Relaxed point defects in Ca2C3 (C2/m)

Each is one defect in a periodic cell, named by the atoms that it adds and removes. Nearby atoms may have rearranged, and its site needn't be the most stable one. Unless it was free, the lattice is the bulk crystal's, which may come from another functional.

N in place of one C atom (C35Ca24N, charge +1), loosely relaxed in r2SCAN+rVV10:
60
Lattice="-4.3963 -7.8883 -4.7722 4.3963 -7.8883 4.7722 -1.9034 0 10.419" pbc="T T T"
Ca -2.157 -10.517 -1.257
Ca -2.161 -5.257 -1.255
Ca -4.823 -7.883 -1.071
C -2.092 -7.887 -0.98
C 0 -10.513 0.002
C 0.001 -5.262 0.001
C -2.684 -7.889 0.215
C -0.597 -10.517 1.193
C -0.597 -5.261 1.192
C -3.284 -7.891 1.403
Ca -0.515 -13.111 1.49
Ca -0.533 -7.89 1.471
Ca -0.512 -2.667 1.488
Ca -3.184 -10.517 1.711
Ca -3.187 -5.263 1.711
Ca 2.193 -7.885 3.441
Ca -0.44 -10.513 3.726
Ca -0.438 -5.26 3.725
C 2.343 -10.484 3.806
C 2.342 -5.288 3.807
Ca -3.091 -7.885 3.928
C -0.357 -13.148 4.009
C -0.355 -7.886 4.014
C -0.358 -2.621 4.009
C -3.044 -10.499 4.251
C -3.041 -5.272 4.251
C -5.736 -7.887 4.544
C 4.372 -7.887 4.826
C 1.735 -10.488 4.991
C 1.733 -5.287 4.992
C -0.949 -13.151 5.203
C -0.951 -7.888 5.204
C -0.95 -2.625 5.203
C -3.64 -10.498 5.441
C -3.639 -5.279 5.44
N 3.799 -7.889 5.976
C 1.137 -10.501 6.182
C 1.137 -5.278 6.183
C -1.543 -13.149 6.395
C -1.543 -7.891 6.397
C -1.543 -2.633 6.396
Ca 1.2 -7.89 6.473
C -4.247 -10.497 6.628
C -4.247 -5.284 6.627
Ca -1.462 -10.513 6.697
Ca -1.464 -5.27 6.694
Ca -4.087 -7.89 6.936
Ca 1.28 -10.511 8.709
Ca 1.287 -5.263 8.71
Ca -1.383 -13.107 8.919
Ca -1.377 -7.886 8.933
Ca -1.383 -2.665 8.925
C 1.396 -7.887 8.992
C -1.306 -10.511 9.231
C -1.305 -5.262 9.23
C 0.789 -7.889 10.177
C 0.187 -7.891 11.366
Ca 2.934 -7.887 11.451
Ca 0.256 -10.525 11.671
Ca 0.26 -5.255 11.673

N in place of one C atom (C35Ca24N, charge -1), loosely relaxed in r2SCAN+rVV10:
60
Lattice="-4.3963 -7.8883 -4.7722 4.3963 -7.8883 4.7722 -1.9034 0 10.419" pbc="T T T"
Ca -2.152 -10.479 -1.28
Ca -2.151 -5.266 -1.281
Ca -4.784 -7.88 -0.934
C -2.02 -7.876 -0.901
C -2.651 -7.88 0.271
C -0.582 -10.545 1.186
C -0.584 -5.222 1.184
Ca -0.507 -13.21 1.532
C -3.26 -7.885 1.465
Ca -0.501 -7.886 1.458
Ca -0.501 -2.566 1.525
Ca -3.178 -10.511 1.707
Ca -3.177 -5.265 1.715
Ca 2.174 -7.867 3.359
Ca -0.417 -10.505 3.702
Ca -0.42 -5.242 3.706
C 2.273 -5.211 3.74
C 2.282 -10.539 3.753
Ca -3.056 -7.874 3.99
C -0.358 -7.878 3.993
C -0.343 -13.125 4.052
C -0.347 -2.633 4.053
C -3.024 -10.52 4.244
C -3.023 -5.239 4.245
C -5.907 -7.871 4.728
C 1.746 -10.516 4.968
C 3.967 -7.875 4.985
C 1.746 -5.244 4.96
C -0.945 -13.133 5.238
C -0.906 -7.88 5.211
C -0.951 -2.625 5.237
C -3.626 -10.526 5.431
C -3.624 -5.239 5.433
C 1.183 -10.502 6.179
C 1.185 -5.261 6.172
C -1.538 -13.145 6.43
C -1.52 -7.881 6.39
Ca 1.397 -7.886 6.375
N 4.021 -7.889 6.355
C -1.542 -2.611 6.431
C -4.233 -10.51 6.614
C -4.229 -5.257 6.618
Ca -1.452 -10.506 6.691
Ca -1.446 -5.267 6.692
Ca -4.323 -7.881 6.833
Ca 1.297 -10.475 8.69
Ca 1.307 -5.277 8.69
Ca -1.373 -7.875 8.89
C 1.402 -7.882 8.929
Ca -1.409 -13.158 8.961
Ca -1.41 -2.587 8.956
C -1.303 -10.515 9.22
C -1.303 -5.24 9.218
C 0.805 -7.882 10.116
C -1.898 -10.533 10.412
C -1.895 -5.227 10.411
C 0.176 -7.883 11.292
Ca 2.881 -7.876 11.582
Ca 0.261 -10.538 11.67
Ca 0.261 -5.238 11.671

N in place of one C atom (C35Ca24N, charge -3), relaxed in r2SCAN+rVV10:
60
Lattice="-4.3963 -7.8883 -4.7722 4.3963 -7.8883 4.7722 -1.9034 0 10.419" pbc="T T T"
Ca -2.158 -10.484 -1.282
Ca -2.158 -5.31 -1.322
Ca -4.818 -7.899 -1.109
C -2.052 -7.885 -0.975
C 0.003 -10.51 0.003
C -2.649 -7.892 0.214
C -0.605 -10.515 1.187
C -0.581 -5.253 1.194
C -3.226 -7.89 1.42
Ca -0.486 -2.532 1.42
Ca -0.543 -13.198 1.482
Ca -0.481 -7.878 1.503
Ca -3.216 -10.511 1.724
Ca -3.176 -5.266 1.693
Ca 2.447 -7.892 3.641
Ca -0.441 -10.513 3.709
Ca -0.417 -5.251 3.709
C 2.232 -10.597 3.77
C 2.296 -5.217 3.833
Ca -3.115 -7.891 3.938
C -0.354 -13.144 4.018
C -0.346 -7.883 4.019
C -0.329 -2.639 4.029
C -3.019 -5.234 4.203
C -2.996 -10.538 4.255
C -5.726 -7.911 4.441
C 1.689 -10.571 4.98
C 1.698 -5.202 5.02
C -0.944 -13.137 5.21
C -0.947 -7.886 5.208
C -0.95 -2.644 5.207
C -3.588 -10.572 5.45
C -3.595 -5.198 5.403
C 3.842 -7.92 5.969
C 1.094 -10.541 6.173
C 1.117 -5.233 6.218
C -1.545 -13.153 6.398
C -1.548 -7.886 6.396
C -1.572 -2.641 6.384
Ca 1.227 -7.885 6.479
C -4.192 -5.214 6.59
C -4.117 -10.605 6.667
Ca -1.461 -10.528 6.718
Ca -1.471 -5.253 6.715
Ca -4.344 -7.898 6.786
Ca 1.312 -10.506 8.703
Ca 1.286 -5.27 8.733
Ca -1.36 -13.194 8.937
Ca -1.412 -7.878 8.908
C 1.324 -7.891 8.995
Ca -1.404 -2.538 8.992
C -1.291 -10.513 9.239
C -1.312 -5.251 9.223
C 0.752 -7.896 10.204
C -1.898 -5.251 10.418
N -1.892 -0.655 10.411
C 0.161 -7.891 11.396
Ca 2.917 -7.887 11.522
Ca 0.261 -10.495 11.699
Ca 0.267 -5.302 11.742

N in place of one C atom (C35Ca24N, charge -2, atomic moments summing to 0.5 μB), relaxed in r2SCAN+rVV10:
60
Lattice="-4.3963 -7.8883 -4.7722 4.3963 -7.8883 4.7722 -1.9034 0 10.419" pbc="T T T"
Ca -2.161 -10.493 -1.284
Ca -2.17 -5.282 -1.302
Ca -4.827 -7.907 -1.108
C -2.058 -7.883 -0.972
C -2.659 -7.891 0.217
C -0.609 -10.514 1.182
C -0.595 -5.269 1.187
C -3.243 -7.896 1.417
Ca -0.499 -2.569 1.418
Ca -0.535 -13.17 1.481
Ca -0.493 -7.897 1.509
Ca -3.205 -10.517 1.723
Ca -3.181 -5.277 1.699
Ca 2.399 -7.885 3.592
Ca -0.443 -10.512 3.709
Ca -0.421 -5.244 3.706
C 2.243 -10.577 3.771
C 2.31 -5.238 3.823
Ca -3.136 -7.903 3.941
C -0.349 -13.154 4.021
C -0.332 -7.879 4.027
C -0.331 -2.643 4.024
C -3.019 -5.251 4.218
C -2.993 -10.546 4.252
C -5.71 -7.938 4.483
C 1.691 -10.564 4.978
C 1.706 -5.234 5.009
C -0.947 -13.156 5.209
C -0.946 -7.881 5.209
C -0.949 -2.646 5.204
C -3.59 -10.564 5.444
C -3.601 -5.226 5.415
C 3.838 -7.941 5.945
C 1.093 -10.549 6.17
C 1.12 -5.255 6.203
C -1.551 -13.166 6.395
C -1.56 -7.884 6.391
C -1.571 -2.645 6.382
Ca 1.239 -7.912 6.481
C -4.2 -5.233 6.601
C -4.139 -10.581 6.653
Ca -1.454 -10.53 6.709
Ca -1.472 -5.254 6.712
Ca -4.297 -7.884 6.823
Ca 1.303 -10.509 8.703
Ca 1.291 -5.27 8.726
Ca -1.368 -13.166 8.941
Ca -1.407 -7.892 8.908
C 1.34 -7.895 8.998
Ca -1.399 -2.56 8.991
C -1.29 -10.513 9.236
C -1.302 -5.266 9.229
C 0.764 -7.894 10.202
C -1.901 -10.509 10.419
C -1.901 -5.267 10.417
N -1.902 -0.648 10.414
C 0.17 -7.89 11.394
Ca 2.93 -7.903 11.525
Ca 0.265 -10.512 11.698
Ca 0.274 -5.29 11.721

N in place of one C atom (C35Ca24N, atomic moments summing to 0.4 μB), loosely relaxed in r2SCAN+rVV10:
60
Lattice="-4.3963 -7.8883 -4.7722 4.3963 -7.8883 4.7722 -1.9034 0 10.419" pbc="T T T"
Ca -2.153 -10.512 -1.276
Ca -2.156 -5.281 -1.277
Ca -4.809 -7.897 -1.038
C -2.076 -7.897 -0.98
C 0.002 -10.526 0.001
C -2.661 -7.899 0.217
C -0.584 -10.527 1.197
C -0.583 -5.276 1.196
C -3.257 -7.903 1.412
Ca -0.513 -13.12 1.505
Ca -0.498 -7.906 1.489
Ca -0.515 -2.681 1.505
Ca -3.179 -10.528 1.7
Ca -3.182 -5.277 1.705
Ca 2.288 -7.899 3.536
Ca -0.421 -10.51 3.721
Ca -0.42 -5.283 3.73
C 2.355 -10.523 3.82
C 2.353 -5.272 3.818
Ca -3.06 -7.899 3.926
C -0.352 -13.145 4.017
C -0.343 -7.898 4.023
C -0.352 -2.648 4.021
C -3.031 -10.525 4.235
C -3.025 -5.272 4.233
C -5.736 -7.895 4.485
C 1.738 -10.526 5.001
C 1.739 -5.272 5.001
C -0.946 -13.146 5.208
C -0.948 -7.901 5.21
C -0.949 -2.654 5.211
C -3.636 -10.528 5.42
C -3.631 -5.274 5.418
C 3.842 -7.906 5.933
C 1.131 -10.529 6.185
C 1.134 -5.276 6.186
C -1.543 -13.151 6.398
C -1.552 -7.903 6.397
C -1.543 -2.654 6.402
Ca 1.166 -7.902 6.498
C -4.25 -10.528 6.603
C -4.248 -5.277 6.6
Ca -1.472 -10.516 6.697
Ca -1.471 -5.29 6.69
Ca -4.181 -7.901 6.883
Ca 1.279 -10.523 8.714
Ca 1.291 -5.276 8.716
Ca -1.379 -13.113 8.912
Ca -1.395 -7.903 8.931
Ca -1.385 -2.678 8.919
C 1.362 -7.899 9.008
C -1.313 -10.523 9.225
C -1.312 -5.273 9.224
C 0.766 -7.902 10.202
C -1.899 -5.274 10.42
N -1.899 -0.012 10.419
C 0.181 -7.904 11.4
Ca 2.91 -7.896 11.459
Ca 0.255 -10.52 11.699
Ca 0.263 -5.291 11.699
